Relaxed structures: P4/mmm NbRu(110) on P63/mmc WSe2(0001)

4 cells of NbRu(110) on 6 of WSe2(0001), with [001] along [11-20]; the film is strained by −0.3% and −2.9% in the plane and +3.0% along its normal. The learned potential PET-MAD placed the film on the substrate, for up to three pairs of terminations. DFT then relaxed up to 6 Å on each side of the interface, with the rest of the substrate held and the rest of the film rigid, and the same atoms of each slab alone.

The interface (24 Nb, 24 Ru, 48 Se and 24 W atoms), relaxed in r2SCAN+rVV10:
120
Lattice="3.2993 0 0 0 17.1438 0 0 0 50.4" pbc="T T F"
Se 1.656 0.946 6.807
Se 0.006 3.803 6.807
Se 1.656 6.66 6.807
Se 0.006 9.517 6.807
Se 1.656 12.375 6.807
Se 0.006 15.232 6.807
W 0.004 1.898 8.471
W 1.653 4.755 8.471
W 0.004 7.613 8.471
W 1.653 10.47 8.471
W 0.004 13.327 8.471
W 1.653 16.185 8.471
Se 1.653 0.945 10.131
Se 0.004 3.802 10.131
Se 1.653 6.66 10.131
Se 0.004 9.517 10.131
Se 1.653 12.374 10.131
Se 0.004 15.232 10.131
Se 0 1.905 13.447
Se 1.65 4.762 13.447
Se 0 7.619 13.447
Se 1.65 10.477 13.447
Se 0 13.334 13.447
Se 1.65 16.191 13.447
W 1.65 0.952 15.114
W 0 3.81 15.114
W 1.65 6.667 15.114
W 0 9.524 15.114
W 1.65 12.382 15.114
W 0 15.239 15.114
Se 0 1.905 16.78
Se 1.65 4.762 16.78
Se 0 7.619 16.78
Se 1.65 10.477 16.78
Se 0 13.334 16.78
Se 1.65 16.191 16.78
Se 1.65 0.952 19.989
Se 0 3.81 19.989
Se 1.65 6.667 19.989
Se 0 9.524 19.989
Se 1.65 12.382 19.989
Se 0 15.239 19.989
W 0 1.905 21.655
W 1.65 4.762 21.655
W 0 7.619 21.655
W 1.65 10.477 21.655
W 0 13.334 21.655
W 1.65 16.191 21.655
Se 1.65 0.952 23.322
Se 0 3.81 23.322
Se 1.65 6.667 23.322
Se 0 9.524 23.322
Se 1.65 12.382 23.322
Se 0 15.239 23.322
Se 1.647 16.139 26.432
Se 3.297 1.916 26.498
Se 1.649 4.788 26.621
Se 3.295 13.231 26.568
Se 3.296 7.616 26.684
Se 1.646 10.337 26.794
W 1.647 0.879 28.117
W 3.296 15.239 28.129
W 0 3.757 28.238
W 1.647 6.688 28.325
W 1.645 12.354 28.274
W 3.296 9.375 28.455
Se 3.297 1.786 29.823
Se 1.646 16.16 29.834
Se 3.295 13.391 29.861
Se 1.65 4.702 29.953
Se 3.297 7.402 30.234
Se 1.645 10.563 30.218
Nb 3.293 9.483 31.982
Nb 3.287 5.257 32.235
Nb 3.29 1.11 32.379
Nb 3.291 13.857 32.414
Ru 1.64 11.802 32.644
Ru 1.642 16.086 32.582
Ru 1.641 7.383 32.717
Ru 1.641 3.152 32.76
Nb 3.291 7.437 34.603
Ru 1.641 9.577 34.635
Nb 3.291 11.62 34.592
Nb 3.291 16.001 34.612
Ru 1.64 1.015 34.733
Nb 3.29 3.178 34.733
Ru 1.641 5.288 34.736
Ru 1.64 13.816 34.684
Nb 3.289 0.946 36.904
Ru 1.639 3.136 36.921
Nb 3.289 5.321 36.911
Ru 1.638 7.449 36.857
Nb 3.289 9.558 36.883
Ru 1.639 11.703 36.851
Nb 3.289 13.842 36.88
Ru 1.639 15.954 36.854
Ru 1.641 0.986 39.086
Nb 3.29 3.128 39.075
Ru 1.641 5.272 39.086
Nb 3.29 7.414 39.075
Ru 1.641 9.558 39.086
Nb 3.29 11.7 39.075
Ru 1.641 13.844 39.086
Nb 3.29 15.986 39.075
Nb 3.291 0.983 41.328
Ru 1.635 3.126 41.311
Nb 3.291 5.269 41.328
Ru 1.635 7.411 41.311
Nb 3.291 9.555 41.328
Ru 1.635 11.697 41.311
Nb 3.291 13.841 41.328
Ru 1.635 15.983 41.311
Ru 1.655 0.982 43.37
Ru 1.655 5.268 43.37
Ru 1.655 9.554 43.37
Ru 1.655 13.84 43.37
Nb 3.295 3.129 43.573
Nb 3.295 7.415 43.573
Nb 3.295 11.701 43.573
Nb 3.295 15.987 43.573

The strained slab of P4/mmm NbRu(110) alone (24 Nb and 24 Ru atoms), relaxed in r2SCAN+rVV10:
48
Lattice="3.2993 0 0 0 17.1438 0 0 0 25.6" pbc="T T F"
Nb 3.283 0.959 7.143
Nb 3.283 5.245 7.142
Nb 3.283 9.53 7.142
Nb 3.283 13.816 7.142
Ru 1.656 3.102 7.474
Ru 1.656 7.388 7.474
Ru 1.656 11.674 7.474
Ru 1.656 15.96 7.474
Ru 1.635 0.959 9.501
Nb 3.29 3.102 9.459
Ru 1.635 5.245 9.501
Nb 3.29 7.388 9.459
Ru 1.635 9.531 9.501
Nb 3.29 11.674 9.459
Ru 1.635 13.817 9.501
Nb 3.29 15.96 9.459
Nb 3.288 0.959 11.719
Ru 1.639 3.102 11.697
Nb 3.288 5.245 11.72
Ru 1.639 7.389 11.697
Nb 3.288 9.531 11.719
Ru 1.639 11.675 11.696
Nb 3.288 13.817 11.719
Ru 1.639 15.96 11.696
Ru 1.639 0.96 13.912
Nb 3.288 3.102 13.9
Ru 1.639 5.246 13.912
Nb 3.288 7.388 13.9
Ru 1.639 9.532 13.912
Nb 3.288 11.674 13.9
Ru 1.639 13.818 13.912
Nb 3.288 15.96 13.9
Ru 1.633 3.099 16.136
Ru 1.633 7.385 16.136
Ru 1.633 11.671 16.136
Ru 1.633 15.957 16.136
Nb 3.289 0.957 16.153
Nb 3.289 5.243 16.153
Nb 3.289 9.529 16.153
Nb 3.289 13.815 16.153
Ru 1.653 0.956 18.195
Ru 1.653 5.242 18.195
Ru 1.653 9.528 18.195
Ru 1.653 13.814 18.195
Nb 3.293 3.103 18.398
Nb 3.293 7.389 18.398
Nb 3.293 11.675 18.398
Nb 3.293 15.961 18.398
